Relaxed structures from a DFT study of B substituting for Si at the coincidence interface of Si-terminated CoSi2(111) with N-terminated WC-type TaN(0001)

They can include metastable forms and reference structures, such as a clean host or a free molecule. Learned potentials proposed many of the starting structures, and made any amorphous part.

A slab (BCo35N48Si69Ta36), relaxed in r2SCAN with the first 45 atoms held:
189
Lattice="9.3964 3.255 0 -7.5171 6.51 0 0 0 36.38" pbc="T T F"
Ta 7.834 2.741 13.385
Ta 1.243 6.477 13.397
Ta -1.62 7.061 13.447
Ta -4.402 7.584 13.423
Ta 0.34 1.654 13.502
Ta 5.021 3.206 13.506
Ta 2.19 3.766 13.502
Ta -0.641 4.386 13.514
Ta -3.502 4.877 13.504
Ta 6.88 5.431 13.491
Ta 4.037 5.917 13.502
Ta 3.084 8.672 13.487
N -1.221 1.073 14.719
N 1.466 8.096 14.665
N -2.223 3.815 14.759
N 5.325 4.849 14.752
N -0.349 6.086 14.77
N -5.903 7.038 14.83
N 4.295 7.526 14.759
N -1.121 8.677 14.821
N 3.455 2.626 14.873
N 0.604 3.313 14.901
N 2.375 5.402 14.858
N -3.159 6.54 14.853
Si 0.085 7.573 15.648
Si -4.241 7.507 15.932
Si 1.646 4.193 16.083
Si -0.588 0.895 16.301
Si -2.207 4.074 16.448
Si 5.314 4.475 16.415
Si 3.679 7.435 16.369
Co -2.213 6.383 16.715
Co -6.064 6.495 16.767
Co 6.92 2.899 16.895
Co 3.489 3.047 16.857
Co 1.75 6.306 16.904
Co -0.223 3.015 17.001
Co 5.385 6.49 17.513
Si -0.274 5.268 17.642
Si -4.089 5.486 17.621
Si 1.522 8.485 17.634
Si -2.158 1.924 17.802
Si 5.203 1.877 17.822
Si 1.625 2.029 17.787
Si 3.479 5.184 17.825
N 1.542 0.548 6.513
N 6.242 2.172 6.504
N 3.427 2.716 6.516
N 0.609 3.262 6.521
N -2.211 3.803 6.524
N 8.124 4.349 6.513
N 5.307 4.887 6.523
N 2.492 5.427 6.514
N -0.333 5.969 6.507
N -3.156 6.51 6.512
N 4.364 7.598 6.519
N 1.545 8.142 6.5
Ta 3.112 1.078 7.578
Ta 0.295 1.626 7.587
Ta 7.812 2.709 7.564
Ta 4.995 3.249 7.584
Ta 2.178 3.792 7.587
Ta -0.644 4.336 7.591
Ta -3.465 4.875 7.592
Ta 6.874 5.423 7.594
Ta 4.058 5.961 7.593
Ta 1.237 6.503 7.567
Ta -1.587 7.045 7.571
Ta 3.113 8.674 7.578
N 1.546 0.539 9.144
N 6.243 2.166 9.133
N 3.429 2.708 9.148
N 8.127 4.347 9.144
N 2.493 5.413 9.145
N -0.334 5.957 9.137
N -3.154 6.499 9.143
N 1.551 8.132 9.128
N 0.609 3.253 9.154
N -2.212 3.794 9.157
N 5.308 4.878 9.156
N 4.368 7.585 9.152
Ta 7.815 2.714 10.536
Ta 1.236 6.502 10.54
Ta -1.587 7.046 10.549
Ta 3.113 1.078 10.553
Ta 0.297 1.63 10.57
Ta 4.996 3.251 10.568
Ta 2.177 3.79 10.571
Ta -0.647 4.336 10.576
Ta -3.468 4.873 10.576
Ta 6.873 5.427 10.578
Ta 4.056 5.958 10.577
Ta 3.114 8.674 10.558
N 1.54 0.534 12.001
N -1.255 1.105 11.99
N 6.249 2.165 11.976
N 3.439 2.707 12.006
N 0.612 3.267 12.024
N -2.214 3.808 12.03
N 5.311 4.867 12.024
N 2.49 5.401 11.996
N -0.342 5.971 11.979
N -3.158 6.495 11.992
N 4.35 7.582 12.02
N 1.55 8.13 11.952
Si -2.17 6.253 19.15
Si 7.145 2.969 19.21
Si -5.997 6.286 19.154
Si 1.558 6.267 19.192
Si -0.308 3.005 19.267
Si 3.427 3.013 19.252
Si 5.276 6.148 19.616
Co -4.082 5.132 19.866
Co 1.538 8.436 19.929
Co 1.572 1.893 20.027
Co 5.276 1.877 20.037
Co -0.329 5.185 19.952
Co 3.375 5.139 20.097
Co 7.208 5.126 20.06
Si -0.3 0.811 20.789
Si -2.177 4.088 20.793
Si 1.503 4.061 20.808
Si -4.099 7.286 20.788
Si -0.329 7.337 20.767
Si 3.388 7.361 20.794
Si 5.297 4.013 20.86
Si 1.546 1.894 22.33
Si 5.298 1.881 22.339
Si -4.076 5.144 22.261
Si -0.33 5.165 22.29
Si 1.54 8.418 22.277
Si 7.167 5.131 22.363
Si 3.407 5.164 22.379
Co -0.34 0.804 23.082
Co -2.201 4.06 23.088
Co 1.527 4.068 23.099
Co 5.272 4.053 23.141
Co -4.094 7.295 23.076
Co -0.324 7.326 23.06
Co 3.431 7.361 23.089
Si 7.173 2.974 23.84
Si -2.201 6.23 23.822
Si 5.299 6.245 23.842
Si 1.55 6.252 23.831
Si -0.34 2.972 23.863
Si 3.402 2.961 23.868
Si -5.978 6.245 23.864
Si -0.359 0.8 25.36
Si -2.17 4.025 25.401
Si 5.242 4.033 25.429
Si 1.542 4.079 25.369
Si -4.084 7.3 25.357
Si -0.334 7.316 25.364
Si 3.429 7.377 25.401
Co 7.161 2.972 26.138
Co -2.205 6.212 26.124
Co 1.555 6.25 26.13
Co 5.301 6.231 26.14
B 1.54 1.886 26.247
Co -0.215 2.904 26.216
Co 3.291 2.895 26.222
Co -5.981 6.375 26.219
Si 5.302 1.873 26.909
Si -4.085 5.139 26.904
Si 7.171 5.138 26.91
Si -0.324 5.152 26.904
Si 3.42 5.155 26.909
Si 1.531 8.404 26.911
Co 1.541 1.889 28.235
Si 7.163 2.958 28.437
Si -2.194 6.222 28.429
Si 5.302 6.229 28.447
Si 1.539 6.252 28.432
Si -0.42 3.024 28.465
Si 3.504 3.02 28.469
Si -5.98 6.134 28.468
Co 5.293 1.898 29.214
Co -0.343 5.134 29.208
Co 3.427 5.127 29.214
Co -4.113 5.15 29.208
Co 7.194 5.157 29.214
Co 1.553 8.397 29.216
Si -0.304 0.822 29.649
Si 1.541 4.024 29.647
Si -4.129 7.333 29.645
Si -2.25 4.074 29.872
Si 5.328 4.082 29.874
Si -0.34 7.314 29.872
Si 3.427 7.28 29.872

A slab (BCo35N48Si69Ta36), relaxed in r2SCAN with the first 45 atoms held:
189
Lattice="9.3964 3.255 0 -7.5171 6.51 0 0 0 36.38" pbc="T T F"
Ta 7.834 2.741 13.385
Ta 1.243 6.477 13.397
Ta -1.62 7.061 13.447
Ta -4.402 7.584 13.423
Ta 0.34 1.654 13.502
Ta 5.021 3.206 13.506
Ta 2.19 3.766 13.502
Ta -0.641 4.386 13.514
Ta -3.502 4.877 13.504
Ta 6.88 5.431 13.491
Ta 4.037 5.917 13.502
Ta 3.084 8.672 13.487
N -1.221 1.073 14.719
N 1.466 8.096 14.665
N -2.223 3.815 14.759
N 5.325 4.849 14.752
N -0.349 6.086 14.77
N -5.903 7.038 14.83
N 4.295 7.526 14.759
N -1.121 8.677 14.821
N 3.455 2.626 14.873
N 0.604 3.313 14.901
N 2.375 5.402 14.858
N -3.159 6.54 14.853
Si 0.085 7.573 15.648
Si -4.241 7.507 15.932
Si 1.646 4.193 16.083
Si -0.588 0.895 16.301
Si -2.207 4.074 16.448
Si 5.314 4.475 16.415
Si 3.679 7.435 16.369
Co -2.213 6.383 16.715
Co -6.064 6.495 16.767
Co 6.92 2.899 16.895
Co 3.489 3.047 16.857
Co 1.75 6.306 16.904
Co -0.223 3.015 17.001
Co 5.385 6.49 17.513
Si -0.274 5.268 17.642
Si -4.089 5.486 17.621
Si 1.522 8.485 17.634
Si -2.158 1.924 17.802
Si 5.203 1.877 17.822
Si 1.625 2.029 17.787
Si 3.479 5.184 17.825
N 1.542 0.548 6.513
N 6.242 2.172 6.504
N 3.427 2.716 6.516
N 0.609 3.262 6.521
N -2.211 3.803 6.524
N 8.124 4.349 6.513
N 5.307 4.887 6.523
N 2.492 5.427 6.514
N -0.333 5.969 6.507
N -3.156 6.51 6.512
N 4.364 7.598 6.519
N 1.545 8.142 6.5
Ta 3.112 1.078 7.578
Ta 0.295 1.626 7.587
Ta 7.812 2.709 7.564
Ta 4.995 3.249 7.584
Ta 2.177 3.792 7.588
Ta -0.644 4.336 7.591
Ta -3.465 4.875 7.592
Ta 6.874 5.423 7.594
Ta 4.058 5.961 7.593
Ta 1.237 6.503 7.567
Ta -1.587 7.045 7.571
Ta 3.113 8.674 7.578
N 1.546 0.539 9.144
N 6.243 2.166 9.133
N 3.429 2.708 9.148
N 8.127 4.347 9.145
N 2.493 5.413 9.145
N -0.334 5.957 9.137
N -3.154 6.499 9.143
N 1.551 8.132 9.128
N 0.609 3.253 9.155
N -2.212 3.794 9.158
N 5.308 4.878 9.156
N 4.368 7.585 9.152
Ta 7.815 2.714 10.536
Ta 1.236 6.502 10.54
Ta -1.587 7.046 10.549
Ta 3.113 1.078 10.553
Ta 0.297 1.63 10.57
Ta 4.996 3.251 10.568
Ta 2.177 3.79 10.571
Ta -0.647 4.336 10.576
Ta -3.468 4.873 10.576
Ta 6.873 5.427 10.578
Ta 4.056 5.958 10.578
Ta 3.114 8.674 10.558
N 1.54 0.534 12.001
N -1.255 1.105 11.991
N 6.249 2.165 11.977
N 3.439 2.707 12.006
N 0.612 3.267 12.024
N -2.214 3.808 12.03
N 5.311 4.867 12.024
N 2.49 5.401 11.996
N -0.342 5.971 11.979
N -3.158 6.495 11.992
N 4.35 7.582 12.02
N 1.55 8.13 11.952
Si 3.426 3.01 19.249
Si 7.142 2.968 19.21
Si -6.001 6.288 19.152
Si -2.169 6.251 19.151
Si 1.557 6.27 19.192
Si -0.306 3.005 19.266
Si 5.272 6.145 19.615
Co -4.086 5.13 19.863
Co 1.533 8.438 19.931
Co 1.571 1.894 20.03
Co 5.275 1.871 20.04
Co -0.325 5.186 19.957
Co 3.373 5.134 20.097
Co 7.208 5.126 20.055
Si -0.302 0.811 20.796
Si -2.178 4.09 20.782
Si 1.504 4.058 20.817
Si -4.101 7.283 20.79
Si -0.33 7.336 20.778
Si 3.382 7.359 20.784
Si 5.298 4.008 20.852
Si 1.546 1.891 22.332
Si 5.301 1.881 22.346
Si -4.095 5.145 22.259
Si -0.334 5.159 22.3
Si 1.539 8.412 22.283
Si 3.409 5.14 22.379
Si 7.179 5.14 22.356
Co -0.337 0.802 23.086
Co -2.222 4.072 23.067
Co 1.526 4.061 23.11
Co 5.293 4.055 23.126
Co -4.096 7.293 23.078
Co -0.323 7.32 23.077
Co 3.423 7.333 23.073
Si -0.352 2.976 23.843
Si -5.979 6.232 23.841
Si -2.208 6.232 23.837
Si 5.299 6.239 23.845
Si 3.408 2.958 23.857
Si 7.183 2.971 23.851
Si 1.547 6.238 23.85
Si -0.339 0.802 25.385
Si 5.292 4.045 25.414
Si -2.214 4.062 25.377
Si 1.538 4.067 25.403
Si -4.09 7.309 25.382
Si -0.336 7.311 25.381
Si 3.432 7.312 25.383
Co -0.341 2.974 26.143
Co -5.97 6.229 26.141
Co -2.212 6.228 26.148
Co 3.406 2.961 26.169
Co 7.182 2.964 26.153
Co 1.546 6.241 26.16
Co 5.314 6.221 26.16
Si 1.531 1.881 26.92
Si 5.298 1.884 26.924
Si -4.09 5.138 26.909
Si -0.332 5.144 26.917
Si 3.423 5.14 26.912
Si 7.189 5.133 26.912
Si 1.55 8.403 26.915
Si -0.335 2.971 28.433
Si 7.185 2.972 28.445
Si -5.976 6.228 28.435
Si 3.393 2.951 28.467
Si -2.213 6.227 28.452
Si 5.333 6.209 28.466
Si 1.546 6.257 28.463
B -0.337 0.792 29.246
Co -2.111 1.831 29.214
Co 1.435 1.823 29.224
Co 5.298 1.887 29.211
Co -4.096 5.136 29.194
Co -0.328 5.143 29.205
Co 3.426 5.138 29.186
Co 1.547 8.508 29.215
Si -2.223 4.051 29.842
Si 1.562 4.05 29.835
Si 5.302 4.071 29.835
Si 3.412 7.298 29.828
Si -4.1 7.323 29.851
Si -0.323 7.308 29.852

A slab (BCo35N48Si69Ta36), relaxed in r2SCAN with the first 45 atoms held:
189
Lattice="9.3964 3.255 0 -7.5171 6.51 0 0 0 36.38" pbc="T T F"
Ta 7.834 2.741 13.385
Ta 1.243 6.477 13.397
Ta -1.62 7.061 13.447
Ta -4.402 7.584 13.423
Ta 0.34 1.654 13.502
Ta 5.021 3.206 13.506
Ta 2.19 3.766 13.502
Ta -0.641 4.386 13.514
Ta -3.502 4.877 13.504
Ta 6.88 5.431 13.491
Ta 4.037 5.917 13.502
Ta 3.084 8.672 13.487
N -1.221 1.073 14.719
N 1.466 8.096 14.665
N -2.223 3.815 14.759
N 5.325 4.849 14.752
N -0.349 6.086 14.77
N -5.903 7.038 14.83
N 4.295 7.526 14.759
N -1.121 8.677 14.821
N 3.455 2.626 14.873
N 0.604 3.313 14.901
N 2.375 5.402 14.858
N -3.159 6.54 14.853
Si 0.085 7.573 15.648
Si -4.241 7.507 15.932
Si 1.646 4.193 16.083
Si -0.588 0.895 16.301
Si -2.207 4.074 16.448
Si 5.314 4.475 16.415
Si 3.679 7.435 16.369
Co -2.213 6.383 16.715
Co -6.064 6.495 16.767
Co 6.92 2.899 16.895
Co 3.489 3.047 16.857
Co 1.75 6.306 16.904
Co -0.223 3.015 17.001
Co 5.385 6.49 17.513
Si -0.274 5.268 17.642
Si -4.089 5.486 17.621
Si 1.522 8.485 17.634
Si -2.158 1.924 17.802
Si 5.203 1.877 17.822
Si 1.625 2.029 17.787
Si 3.479 5.184 17.825
N 1.542 0.548 6.513
N 6.242 2.172 6.504
N 3.427 2.716 6.516
N 0.609 3.262 6.521
N -2.211 3.803 6.524
N 8.124 4.349 6.513
N 5.307 4.887 6.523
N 2.492 5.427 6.514
N -0.333 5.969 6.507
N -3.156 6.51 6.512
N 4.364 7.598 6.52
N 1.545 8.142 6.5
Ta 3.112 1.078 7.578
Ta 0.295 1.626 7.587
Ta 7.812 2.709 7.565
Ta 4.995 3.249 7.584
Ta 2.177 3.792 7.588
Ta -0.644 4.336 7.591
Ta -3.465 4.875 7.593
Ta 6.874 5.423 7.594
Ta 4.058 5.961 7.593
Ta 1.237 6.503 7.567
Ta -1.587 7.045 7.571
Ta 3.113 8.674 7.578
N 1.546 0.539 9.144
N 6.243 2.166 9.133
N 3.429 2.708 9.148
N 8.127 4.347 9.145
N 2.493 5.413 9.145
N -0.334 5.957 9.137
N -3.154 6.499 9.143
N 1.551 8.132 9.128
N 0.609 3.253 9.155
N -2.212 3.794 9.158
N 5.308 4.878 9.156
N 4.368 7.585 9.152
Ta 7.815 2.714 10.536
Ta 1.236 6.502 10.54
Ta -1.587 7.046 10.549
Ta 3.113 1.078 10.553
Ta 0.297 1.63 10.57
Ta 4.996 3.251 10.568
Ta 2.177 3.79 10.571
Ta -0.647 4.336 10.576
Ta -3.468 4.873 10.576
Ta 6.873 5.427 10.578
Ta 4.056 5.958 10.578
Ta 3.114 8.674 10.558
N 1.54 0.534 12.001
N -1.255 1.105 11.991
N 6.249 2.165 11.976
N 3.439 2.707 12.006
N 0.612 3.267 12.024
N -2.214 3.808 12.03
N 5.311 4.867 12.024
N 2.49 5.401 11.996
N -0.342 5.971 11.979
N -3.158 6.495 11.992
N 4.35 7.582 12.02
N 1.55 8.13 11.952
Si -6.001 6.288 19.148
Si -2.168 6.251 19.15
Si 7.145 2.965 19.207
Si 1.563 6.269 19.19
Si -0.309 3.001 19.266
Si 3.427 3.014 19.254
Si 5.268 6.142 19.615
Co -4.089 5.13 19.857
Co -0.32 5.185 19.95
Co 1.539 8.436 19.931
Co 1.567 1.893 20.028
Co 5.278 1.874 20.04
Co 3.374 5.138 20.111
Co 7.201 5.116 20.058
Si -2.18 4.09 20.75
Si -0.303 0.81 20.796
Si 1.506 4.055 20.819
Si -4.101 7.287 20.78
Si -0.327 7.335 20.767
Si 3.384 7.361 20.807
Si 5.291 4.006 20.876
Si -4.103 5.157 22.238
Si 1.556 1.89 22.327
Si 5.305 1.873 22.342
Si -0.328 5.157 22.283
Si 1.543 8.419 22.278
Si 7.153 5.112 22.36
Si 3.403 5.172 22.391
Co -2.245 4.069 23.014
Co -0.33 0.799 23.091
Co 1.535 4.057 23.121
Co -4.087 7.291 23.072
Co -0.308 7.322 23.064
Co 3.425 7.387 23.123
Co 5.252 4.031 23.174
Si -0.381 2.985 23.757
Si 7.187 2.971 23.843
Si -2.18 6.215 23.801
Si 1.557 6.239 23.839
Si 5.291 6.235 23.824
Si 3.383 2.935 23.923
Si -5.975 6.282 23.914
Si -2.313 4.053 25.317
Si -3.972 7.235 25.308
Si -0.318 0.859 25.395
Si 1.531 4.024 25.416
Si -0.288 7.295 25.369
Si 3.449 7.452 25.424
Si 5.229 3.964 25.464
Co -0.437 3.052 26.015
Co 7.204 2.951 26.137
Co -2.167 6.193 26.115
Co 1.63 6.249 26.138
Co 5.228 6.184 26.133
Co 3.185 2.703 26.341
Co -5.877 6.567 26.33
B 1.182 2.09 26.611
Si 3.419 5.043 26.938
Si -4.041 5.107 26.933
Si 7.163 5.14 26.855
Si -0.275 5.163 26.887
Si -2.157 8.343 26.943
Si 1.605 8.424 26.915
Si -0.24 2.916 28.262
Si 7.29 2.898 28.433
Si -2.083 6.152 28.431
Si 1.66 6.181 28.444
Si 5.39 6.156 28.443
Co 1.725 1.775 28.514
Si 3.643 2.924 28.558
Si -5.836 6.053 28.55
Co -2.07 1.835 29.138
Co -0.207 5.035 29.166
Co 3.538 5.048 29.223
Co -3.961 5.05 29.232
Co -2.061 8.325 29.244
Co 1.669 8.334 29.209
Si -0.161 0.804 29.643
Si 1.631 3.9 29.66
Si -3.965 7.233 29.75
Si -2.077 3.972 29.826
Si 5.465 4.022 29.878
Si -0.202 7.198 29.869
Si 3.542 7.21 29.905

A slab (BCo35N48Si69Ta36), relaxed in r2SCAN with the first 45 atoms held:
189
Lattice="9.3964 3.255 0 -7.5171 6.51 0 0 0 36.38" pbc="T T F"
Ta 7.834 2.741 13.385
Ta 1.243 6.477 13.397
Ta -1.62 7.061 13.447
Ta -4.402 7.584 13.423
Ta 0.34 1.654 13.502
Ta 5.021 3.206 13.506
Ta 2.19 3.766 13.502
Ta -0.641 4.386 13.514
Ta -3.502 4.877 13.504
Ta 6.88 5.431 13.491
Ta 4.037 5.917 13.502
Ta 3.084 8.672 13.487
N -1.221 1.073 14.719
N 1.466 8.096 14.665
N -2.223 3.815 14.759
N 5.325 4.849 14.752
N -0.349 6.086 14.77
N -5.903 7.038 14.83
N 4.295 7.526 14.759
N -1.121 8.677 14.821
N 3.455 2.626 14.873
N 0.604 3.313 14.901
N 2.375 5.402 14.858
N -3.159 6.54 14.853
Si 0.085 7.573 15.648
Si -4.241 7.507 15.932
Si 1.646 4.193 16.083
Si -0.588 0.895 16.301
Si -2.207 4.074 16.448
Si 5.314 4.475 16.415
Si 3.679 7.435 16.369
Co -2.213 6.383 16.715
Co -6.064 6.495 16.767
Co 6.92 2.899 16.895
Co 3.489 3.047 16.857
Co 1.75 6.306 16.904
Co -0.223 3.015 17.001
Co 5.385 6.49 17.513
Si -0.274 5.268 17.642
Si -4.089 5.486 17.621
Si 1.522 8.485 17.634
Si -2.158 1.924 17.802
Si 5.203 1.877 17.822
Si 1.625 2.029 17.787
Si 3.479 5.184 17.825
B 9.38 3.256 6.006
N 1.591 8.355 6.349
N 1.338 0.468 6.359
N 8.295 4.194 6.358
N 6.252 2.169 6.521
N 3.37 2.674 6.498
N 0.608 3.243 6.535
N -2.171 3.741 6.505
N 5.366 4.849 6.505
N 2.489 5.486 6.496
N -0.306 6.024 6.489
N -3.22 6.497 6.495
N 4.36 7.596 6.535
Ta 3.032 1.053 7.572
Ta 4.945 3.231 7.564
Ta 2.184 3.845 7.567
Ta -0.633 4.388 7.567
Ta -3.426 4.841 7.57
Ta 6.935 5.368 7.585
Ta 4.095 5.929 7.572
Ta 1.25 6.587 7.56
Ta -1.637 7.03 7.554
Ta 0.311 1.717 7.682
Ta 7.721 2.679 7.665
Ta 3.183 8.615 7.675
N 1.55 0.541 9.134
N 3.428 2.705 9.135
N -2.215 3.79 9.143
N 8.123 4.348 9.135
N 5.312 4.881 9.143
N 2.489 5.416 9.133
N -0.331 5.959 9.126
N -3.156 6.504 9.13
N 1.548 8.128 9.119
N 6.225 2.162 9.15
N 0.611 3.271 9.169
N 4.379 7.575 9.166
Ta 3.116 1.079 10.547
Ta 7.813 2.713 10.547
Ta 1.235 6.498 10.533
Ta -1.589 7.044 10.547
Ta 0.297 1.631 10.58
Ta 4.993 3.252 10.565
Ta 2.179 3.792 10.568
Ta -0.649 4.338 10.573
Ta -3.465 4.873 10.573
Ta 6.87 5.428 10.571
Ta 4.056 5.955 10.575
Ta 3.115 8.673 10.568
N 1.541 0.535 12.002
N -1.257 1.106 11.991
N 6.245 2.163 11.976
N 3.437 2.706 12.003
N 0.613 3.27 12.023
N -2.213 3.806 12.026
N 5.313 4.866 12.021
N 2.49 5.403 11.992
N -0.34 5.972 11.976
N -3.16 6.495 11.988
N 4.352 7.58 12.019
N 1.55 8.128 11.953
Si 3.427 3.011 19.248
Si 7.141 2.968 19.211
Si -6.001 6.289 19.152
Si -2.17 6.252 19.15
Si 1.556 6.269 19.192
Si -0.308 3.007 19.266
Si 5.267 6.148 19.615
Co -4.088 5.132 19.864
Co 1.532 8.436 19.93
Co 1.572 1.896 20.029
Co 5.274 1.872 20.041
Co -0.327 5.186 19.957
Co 3.37 5.134 20.099
Co 7.202 5.129 20.053
Si -0.305 0.813 20.784
Si -2.181 4.092 20.784
Si 1.501 4.06 20.82
Si -4.102 7.285 20.792
Si -0.332 7.336 20.78
Si 3.38 7.359 20.787
Si 5.294 4.009 20.854
Si 1.544 1.894 22.332
Si 5.297 1.882 22.347
Si -4.098 5.147 22.259
Si -0.338 5.162 22.3
Si 1.537 8.413 22.282
Si 3.405 5.142 22.381
Si 7.173 5.143 22.355
Co -0.342 0.805 23.067
Co -2.226 4.074 23.069
Co 1.522 4.063 23.113
Co 5.29 4.056 23.128
Co -4.1 7.294 23.081
Co -0.325 7.322 23.078
Co 3.42 7.335 23.076
Si -0.355 2.975 23.838
Si 7.183 2.974 23.846
Si -5.987 6.236 23.835
Si -2.21 6.234 23.843
Si 3.405 2.96 23.862
Si 1.544 6.239 23.857
Si 5.296 6.24 23.85
Si -0.343 0.805 25.364
Si -2.222 4.067 25.379
Si 1.539 4.067 25.41
Si 5.289 4.054 25.42
Si -4.092 7.314 25.387
Si -0.338 7.31 25.384
Si 3.424 7.313 25.389
Co -0.347 2.974 26.134
Co 7.181 2.966 26.143
Co -5.977 6.234 26.13
Co 3.407 2.964 26.174
Co -2.215 6.231 26.153
Co 1.541 6.24 26.168
Co 5.307 6.227 26.166
Si 1.522 1.883 26.922
Si 5.298 1.892 26.934
Si -4.101 5.144 26.919
Si -0.334 5.14 26.928
Si 3.419 5.142 26.924
Si 7.186 5.133 26.916
Si 1.547 8.409 26.922
Si -0.342 2.992 28.426
Si 7.163 2.963 28.432
Si -5.964 6.222 28.424
Si 3.37 2.949 28.474
Si -2.219 6.23 28.452
Si 5.338 6.198 28.472
Si 1.544 6.278 28.47
Co 1.484 1.859 29.197
Co 5.283 1.886 29.222
Co -4.092 5.13 29.205
Co 3.419 5.141 29.2
Co 7.225 5.112 29.191
Co -0.333 5.156 29.217
Co 1.545 8.455 29.197
Si -2.216 4.064 29.833
Si 1.552 4.071 29.828
Si 5.278 4.061 29.827
Si -4.097 7.306 29.84
Si -0.345 7.311 29.845
Si 3.427 7.291 29.824

A slab (BCo35N48Si69Ta36), relaxed in r2SCAN with the first 45 atoms held:
189
Lattice="9.3964 3.255 0 -7.5171 6.51 0 0 0 36.38" pbc="T T F"
Ta 7.834 2.741 13.385
Ta 1.243 6.477 13.397
Ta -1.62 7.061 13.447
Ta -4.402 7.584 13.423
Ta 0.34 1.654 13.502
Ta 5.021 3.206 13.506
Ta 2.19 3.766 13.502
Ta -0.641 4.386 13.514
Ta -3.502 4.877 13.504
Ta 6.88 5.431 13.491
Ta 4.037 5.917 13.502
Ta 3.084 8.672 13.487
N -1.221 1.073 14.719
N 1.466 8.096 14.665
N -2.223 3.815 14.759
N 5.325 4.849 14.752
N -0.349 6.086 14.77
N -5.903 7.038 14.83
N 4.295 7.526 14.759
N -1.121 8.677 14.821
N 3.455 2.626 14.873
N 0.604 3.313 14.901
N 2.375 5.402 14.858
N -3.159 6.54 14.853
Si 0.085 7.573 15.648
Si -4.241 7.507 15.932
Si 1.646 4.193 16.083
Si -0.588 0.895 16.301
Si -2.207 4.074 16.448
Si 5.314 4.475 16.415
Si 3.679 7.435 16.369
Co -2.213 6.383 16.715
Co -6.064 6.495 16.767
Co 6.92 2.899 16.895
Co 3.489 3.047 16.857
Co 1.75 6.306 16.904
Co -0.223 3.015 17.001
Co 5.385 6.49 17.513
Si -0.274 5.268 17.642
Si -4.089 5.486 17.621
Si 1.522 8.485 17.634
Si -2.158 1.924 17.802
Si 5.203 1.877 17.822
Si 1.625 2.029 17.787
Si 3.479 5.184 17.825
N 1.542 0.548 6.513
N 6.242 2.172 6.504
N 3.427 2.716 6.516
N 0.609 3.262 6.521
N -2.211 3.803 6.525
N 8.124 4.349 6.513
N 5.307 4.886 6.523
N 2.492 5.427 6.514
N -0.333 5.969 6.508
N -3.156 6.51 6.512
N 4.364 7.598 6.52
N 1.545 8.142 6.5
Ta 3.112 1.078 7.578
Ta 0.295 1.626 7.587
Ta 7.812 2.709 7.565
Ta 4.995 3.249 7.584
Ta 2.178 3.792 7.588
Ta -0.644 4.336 7.591
Ta -3.465 4.875 7.593
Ta 6.874 5.423 7.594
Ta 4.058 5.961 7.593
Ta 1.237 6.503 7.567
Ta -1.587 7.045 7.571
Ta 3.113 8.674 7.578
N 1.546 0.539 9.144
N 6.243 2.166 9.133
N 3.429 2.708 9.148
N 8.127 4.347 9.145
N 2.493 5.413 9.145
N -0.334 5.957 9.137
N -3.154 6.499 9.143
N 1.551 8.132 9.128
N 0.609 3.253 9.155
N -2.212 3.794 9.158
N 5.308 4.878 9.156
N 4.368 7.585 9.152
Ta 7.815 2.714 10.536
Ta 1.236 6.502 10.54
Ta -1.587 7.046 10.549
Ta 3.113 1.078 10.553
Ta 0.297 1.63 10.57
Ta 4.996 3.251 10.568
Ta 2.177 3.79 10.571
Ta -0.647 4.336 10.576
Ta -3.468 4.873 10.576
Ta 6.873 5.427 10.578
Ta 4.056 5.958 10.578
Ta 3.114 8.674 10.558
N 1.54 0.534 12.001
N -1.255 1.105 11.991
N 6.249 2.165 11.976
N 3.439 2.707 12.006
N 0.612 3.267 12.024
N -2.214 3.808 12.03
N 5.311 4.867 12.024
N 2.49 5.401 11.996
N -0.342 5.971 11.979
N -3.158 6.495 11.992
N 4.35 7.582 12.02
N 1.55 8.13 11.952
Si 7.142 2.968 19.212
Si -6.001 6.29 19.151
Si -2.17 6.255 19.151
Si 1.561 6.271 19.192
Si -0.306 3.009 19.264
Si 3.43 3.013 19.251
Si 5.274 6.152 19.614
Co -4.09 5.138 19.864
Co 1.534 8.435 19.933
Co 1.574 1.896 20.027
Co 5.276 1.875 20.046
Co -0.325 5.191 19.951
Co 3.378 5.139 20.099
Co 7.207 5.129 20.052
Si -0.301 0.812 20.778
Si -2.18 4.099 20.768
Si 1.504 4.065 20.799
Si -4.1 7.29 20.8
Si -0.331 7.339 20.787
Si 3.384 7.363 20.795
Si 5.3 4.012 20.859
Si 1.558 1.895 22.328
Si -4.1 5.157 22.259
Si -0.334 5.178 22.291
Si 1.541 8.411 22.287
Si 5.302 1.887 22.355
Si 7.173 5.143 22.351
Si 3.425 5.156 22.381
Co -2.23 4.087 23.041
Co -0.333 0.799 23.06
Co 1.541 4.078 23.079
Co 5.298 4.061 23.139
Co -4.094 7.298 23.097
Co -0.322 7.33 23.094
Co 3.426 7.345 23.091
Si -0.348 2.986 23.753
Si 3.414 2.968 23.868
Si 7.19 2.979 23.87
Si -5.98 6.243 23.867
Si -2.205 6.238 23.854
Si 1.551 6.245 23.866
Si 5.306 6.25 23.861
Si -2.216 4.086 25.34
Si -0.342 0.806 25.35
Si 1.563 4.072 25.362
Si 5.304 4.075 25.434
Si -4.093 7.321 25.411
Si -0.323 7.327 25.41
Si 3.427 7.331 25.413
Co -0.333 2.987 26.015
Co 3.408 2.982 26.186
Co 7.197 2.997 26.187
Co -2.2 6.228 26.174
Co 1.548 6.213 26.179
Co -5.996 6.262 26.181
Co 5.335 6.258 26.179
Si -2.143 1.938 26.923
Si 1.477 1.942 26.929
Si 5.307 1.899 26.938
Si -0.332 5.079 26.922
Si -4.112 5.177 26.951
Si 3.455 5.167 26.954
Si 1.545 8.38 26.96
B -0.331 2.989 27.984
Si 3.38 2.989 28.477
Si 7.212 3.027 28.48
Si 1.534 6.127 28.482
Si -2.185 6.199 28.472
Si -6.062 6.313 28.485
Si 5.416 6.287 28.483
Co 5.307 1.899 29.209
Co 1.122 2.125 29.172
Co -1.804 2.157 29.167
Co -0.311 4.681 29.167
Co 3.551 5.162 29.244
Co -4.152 5.263 29.241
Co 1.492 8.304 29.249
Si 5.484 4.146 29.845
Si -0.353 7.129 29.847
Si 3.43 7.328 29.817
Si -4.251 7.446 29.847
Si -0.366 0.615 30.013
Si 1.741 4.144 30.008
Si -2.366 4.203 30.003
